Relaxed crystal structures

Sr2CuGeSi2 (Fmmm), relaxed in PBEsol:
{"group": "Fmmm", "cell": {"a": 8.227, "b": 9.168, "c": 14.23}, "sites": [["Sr", "8f", 0.25, 0.25, 0.25], ["Sr", "8h", 0, 0.244, 0], ["Cu", "8i", 0, 0, 0.337], ["Ge", "8i", 0, 0, 0.1688], ["Si", "16n", 0.2431, 0, 0.4171]]}

ErNiGeSi2 (Cmmm), relaxed in r2SCAN:
{"group": "Cmmm", "cell": {"a": 3.942, "b": 21.157, "c": 3.937}, "sites": [["Er", "4i", 0, 0.1657, 0], ["Ni", "4j", 0, 0.3927, 0.5], ["Ge", "4j", 0, 0.2845, 0.5], ["Si", "4i", 0, 0.4445, 0], ["Si", "4j", 0, 0.0556, 0.5]]}

HoGeSi (Cmcm), relaxed in r2SCAN:
{"group": "Cmcm", "cell": {"a": 3.929, "b": 16.393, "c": 3.8}, "sites": [["Ho", "4c", 0, 0.1046, 0.25], ["Ge", "4c", 0, 0.7455, 0.25], ["Si", "4c", 0, 0.4572, 0.25]]}

HoGeSi (Cmcm), relaxed in LDA:
{"group": "Cmcm", "cell": {"a": 3.915, "b": 15.571, "c": 3.758}, "sites": [["Ho", "4c", 0, 0.1024, 0.25], ["Ge", "4c", 0, 0.7463, 0.25], ["Si", "4c", 0, 0.4533, 0.25]]}

TbAl (Cmcm), no spin, relaxed in r2SCAN:
{"group": "Cmcm", "cell": {"a": 3.883, "b": 11.627, "c": 4.401}, "sites": [["Tb", "4c", 0, 0.1517, 0.25], ["Al", "4c", 0, 0.4327, 0.25]]}

Tb (Fm-3m), no spin, relaxed in r2SCAN:
{"group": "Fm-3m", "cell": {"a": 5.034}, "sites": [["Tb", "4a", 0, 0, 0]]}
